Relaxed structures from a DFT study of interstitial O at the coincidence interface of RuAl(110) with N-terminated TiN(111)

They can include metastable forms and reference structures, such as a clean host or a free molecule. Learned potentials proposed many of the starting structures, and made any amorphous part.

A slab (Al78N84ORu78Ti63), relaxed in r2SCAN with the first 68 atoms held:
304
Lattice="-2.9827 8.4365 0 -17.8964 -4.2182 0 0 0 32.23" pbc="T T F"
Ti -1.321 0.802 12.336
Ti -6.276 -0.769 12.412
Ti -9.238 -0.168 12.442
Ti -15.205 1.019 12.412
Ti -4.257 1.421 12.355
Ti -18.213 1.636 12.414
Ti -8.235 4.855 12.425
Ti -11.225 5.445 12.398
Ti -3.301 6.458 12.401
Ti -11.24 -2.417 12.469
Ti -17.233 -1.185 12.519
Ti -12.188 0.432 12.473
Ti -7.21 2.055 12.483
Ti -10.185 2.658 12.524
Ti -13.209 3.204 12.53
Ti -16.2 3.789 12.487
Ti -5.223 4.242 12.515
Ti -19.212 4.401 12.464
Ti -6.272 7.06 12.455
Ti -14.247 -1.791 12.582
Ti -2.273 3.633 12.556
N -3.921 3.05 13.396
N -17.866 3.3 13.392
N -6.909 3.782 13.394
N -1.998 5.39 13.387
N -2.969 8.17 13.4
N -2.942 0.342 13.499
N -0.981 2.365 13.473
N -14.887 2.618 13.476
N -9.933 4.431 13.505
N -4.916 5.973 13.455
N -12.853 -2.908 13.636
N -15.898 -2.361 13.563
N -10.828 -0.698 13.597
N -16.986 0.495 13.564
N -5.899 0.877 13.577
N -8.864 1.602 13.601
N -11.845 2.06 13.577
N -12.892 4.904 13.593
N -7.933 -1.406 13.687
N -13.88 -0.031 13.684
N -7.905 6.545 13.69
Ru -12.301 -0.96 15.003
Ru -15.267 -0.964 15.062
Ru -9.402 -0.799 15.101
Ru -6.415 -0.804 15.058
Al -1.974 1.276 15.077
Ru -9.4 3.31 15.141
Ru -12.399 3.364 15.148
Al -10.833 5.459 15.139
Al -16.813 -3.007 15.232
Ru -18.279 -0.886 15.155
Al -13.861 1.266 15.199
Al -10.934 1.277 15.225
Ru -6.46 3.392 15.242
Ru -6.472 7.604 15.171
Al -13.825 -3.034 15.338
Al -16.813 1.253 15.299
Al -7.927 1.266 15.298
Al -4.974 1.277 15.258
Ru -18.278 3.332 15.291
Ru -3.528 3.348 15.3
Ru -15.349 3.351 15.258
Al -13.794 5.417 15.286
Al -1.943 5.439 15.27
Al -7.901 5.463 15.307
Al -4.966 5.511 15.307
Ru -3.383 7.598 15.253
O -4.605 7.66 3.886
Ti -4.605 7.668 5.5
N -3.023 0.385 6.359
N -20.76 3.96 6.362
N -4.946 5.896 6.364
N -15.867 -2.29 6.549
N -7.925 -1.29 6.547
N -16.872 0.515 6.544
N -5.946 0.933 6.525
N -0.956 2.524 6.504
N -3.942 3.149 6.529
N -17.849 3.337 6.536
N -6.931 3.745 6.532
N -9.915 4.338 6.546
N -1.95 5.342 6.509
N -7.92 6.549 6.51
N -12.888 -2.895 6.563
N -10.904 -0.684 6.563
N -13.885 -0.087 6.564
N -8.918 1.53 6.556
N -11.897 2.122 6.567
N -14.877 2.726 6.563
N -12.897 4.935 6.561
Ti -17.563 -2.863 7.221
Ti -4.557 -0.178 7.203
Ti -2.618 1.971 7.205
Ti -19.566 2.846 7.207
Ti -3.652 4.893 7.213
Ti -6.527 5.481 7.21
Ti -14.555 -3.408 7.299
Ti -9.574 -1.8 7.297
Ti -12.556 -1.198 7.311
Ti -15.551 -0.604 7.296
Ti -18.54 0.005 7.263
Ti -7.577 0.416 7.286
Ti -10.56 1.015 7.317
Ti -13.553 1.609 7.311
Ti -16.548 2.218 7.284
Ti -5.59 2.637 7.262
Ti -8.566 3.238 7.289
Ti -11.564 3.824 7.304
Ti -14.553 4.425 7.311
Ti -9.563 6.039 7.273
N -6.293 -0.77 8.835
N -1.276 0.882 8.842
N -4.264 1.429 8.787
N -18.161 1.619 8.847
N -7.264 2.042 8.837
N -2.251 3.652 8.84
N -5.265 4.274 8.78
N -19.198 4.442 8.801
N -8.282 4.841 8.837
N -11.248 5.445 8.846
N -6.333 7.039 8.847
N -11.239 -2.386 8.865
N -14.21 -1.788 8.867
N -17.179 -1.17 8.854
N -9.261 -0.166 8.853
N -12.233 0.421 8.867
N -15.196 1.019 8.864
N -10.249 2.636 8.861
N -13.218 3.236 8.864
N -16.196 3.843 8.854
N -3.221 6.414 8.851
Ti -2.921 0.283 9.784
Ti -2.962 8.117 9.798
Ti -16.834 0.499 9.93
Ti -5.956 0.903 9.919
Ti -0.959 2.527 9.901
Ti -3.937 3.118 9.925
Ti -17.843 3.29 9.93
Ti -6.93 3.73 9.946
Ti -9.916 4.326 9.94
Ti -1.962 5.321 9.909
Ti -4.978 5.954 9.85
Ti -7.961 6.533 9.925
Ti -12.888 -2.909 9.99
Ti -15.872 -2.312 9.974
Ti -7.941 -1.307 9.956
Ti -10.873 -0.712 9.98
Ti -13.839 -0.125 9.973
Ti -8.913 1.519 9.995
Ti -11.893 2.109 9.995
Ti -14.863 2.706 9.966
Ti -12.9 4.934 9.966
N -17.518 -2.856 11.137
N -2.618 1.964 11.117
N -5.593 2.587 11.146
N -19.525 2.792 11.121
N -3.61 4.773 11.134
N -6.595 5.409 11.145
N -4.629 7.595 11.09
N -9.578 -1.838 11.206
N -12.562 -1.253 11.25
N -15.537 -0.677 11.234
N -4.621 -0.249 11.158
N -18.504 -0.065 11.193
N -7.58 0.373 11.209
N -10.568 0.978 11.227
N -13.552 1.544 11.212
N -16.537 2.163 11.174
N -8.589 3.197 11.189
N -11.572 3.766 11.208
N -14.532 4.358 11.219
N -17.514 4.994 11.194
N -9.579 6.005 11.17
Ru -12.37 1.201 17.227
Ru -0.471 1.227 17.235
Ru -9.419 5.466 17.227
Ru -15.367 -2.993 17.287
Al -16.83 -0.888 17.311
Al -13.864 -0.893 17.31
Al -10.889 -0.877 17.329
Al -7.874 -0.869 17.345
Al -4.926 -0.863 17.34
Ru -18.328 1.229 17.275
Ru -15.32 1.2 17.25
Ru -9.406 1.204 17.278
Ru -6.418 1.231 17.292
Ru -3.415 1.258 17.25
Al -13.822 3.341 17.314
Al -10.877 3.335 17.274
Al -7.936 3.34 17.343
Al -1.894 3.349 17.333
Ru -3.436 5.449 17.284
Ru -15.323 5.469 17.3
Ru -12.342 5.483 17.254
Ru -6.437 5.462 17.318
Al -4.968 7.563 17.326
Al -19.856 3.337 17.373
Al -16.819 3.339 17.384
Al -4.947 3.353 17.415
Al -16.866 -2.99 19.392
Al -13.862 -2.991 19.412
Ru -18.333 -0.878 19.415
Ru -15.355 -0.882 19.404
Ru -12.373 -0.879 19.414
Ru -9.391 -0.879 19.427
Ru -6.407 -0.873 19.425
Al -16.835 1.233 19.395
Al -13.853 1.23 19.394
Al -10.891 1.228 19.4
Al -7.911 1.23 19.417
Al -4.907 1.238 19.405
Al -1.936 1.234 19.39
Ru -18.34 3.345 19.435
Ru -15.335 3.341 19.417
Ru -12.359 3.337 19.387
Ru -9.407 3.337 19.404
Ru -6.431 3.335 19.446
Ru -3.414 3.34 19.437
Al -13.84 5.447 19.413
Al -7.927 5.449 19.407
Al -4.923 5.446 19.418
Al -10.877 5.452 19.404
Al -1.934 5.454 19.41
Ru -6.414 7.564 19.427
Ru -3.443 7.563 19.426
Ru -15.36 -2.989 21.525
Al -16.843 -0.879 21.523
Al -13.866 -0.882 21.521
Al -10.883 -0.881 21.526
Al -7.901 -0.877 21.53
Al -4.919 -0.874 21.534
Ru -18.333 1.231 21.525
Ru -15.351 1.229 21.522
Ru -12.373 1.227 21.525
Ru -9.397 1.228 21.531
Ru -6.41 1.232 21.534
Ru -3.423 1.236 21.531
Ru -0.445 1.232 21.526
Al -19.836 3.338 21.524
Al -16.839 3.339 21.518
Al -13.851 3.337 21.513
Al -10.887 3.338 21.518
Al -7.918 3.339 21.531
Al -4.919 3.341 21.529
Al -1.927 3.343 21.53
Ru -15.351 5.448 21.528
Ru -12.369 5.448 21.531
Ru -6.417 5.449 21.532
Ru -3.429 5.449 21.532
Ru -9.395 5.451 21.534
Al -4.922 7.559 21.533
Al -16.848 -2.988 23.631
Al -13.865 -2.989 23.627
Ru -18.336 -0.879 23.621
Ru -15.355 -0.881 23.619
Ru -12.375 -0.881 23.621
Ru -9.393 -0.879 23.625
Ru -6.41 -0.876 23.628
Al -16.843 1.23 23.628
Al -13.863 1.229 23.63
Al -10.886 1.229 23.635
Al -7.904 1.231 23.635
Al -4.917 1.232 23.636
Al -1.933 1.232 23.636
Ru -18.336 3.338 23.617
Ru -15.352 3.338 23.615
Ru -12.373 3.339 23.618
Ru -9.397 3.339 23.624
Ru -6.413 3.34 23.624
Ru -3.426 3.341 23.624
Al -13.863 5.448 23.633
Al -10.883 5.449 23.639
Al -7.904 5.45 23.639
Al -4.921 5.449 23.634
Al -1.932 5.448 23.629
Ru -6.41 7.561 23.626
Ru -3.425 7.558 23.622
Ru -15.356 -2.989 25.722
Al -16.845 -0.878 25.706
Al -13.867 -0.878 25.706
Al -10.886 -0.88 25.71
Al -7.902 -0.878 25.712
Al -4.918 -0.881 25.713
Ru -18.336 1.232 25.722
Ru -15.355 1.234 25.723
Ru -12.376 1.229 25.728
Ru -9.394 1.229 25.73
Ru -6.408 1.23 25.728
Ru -3.425 1.23 25.729
Ru -0.441 1.23 25.727
Al -19.829 3.338 25.705
Al -16.846 3.34 25.702
Al -13.865 3.341 25.704
Al -10.887 3.339 25.709
Al -7.903 3.338 25.71
Al -4.917 3.339 25.709
Al -1.931 3.34 25.708
Ru -15.359 5.448 25.724
Ru -9.394 5.447 25.733
Ru -6.408 5.444 25.73
Ru -3.424 5.448 25.724
Ru -12.376 5.45 25.73
Al -4.916 7.556 25.71
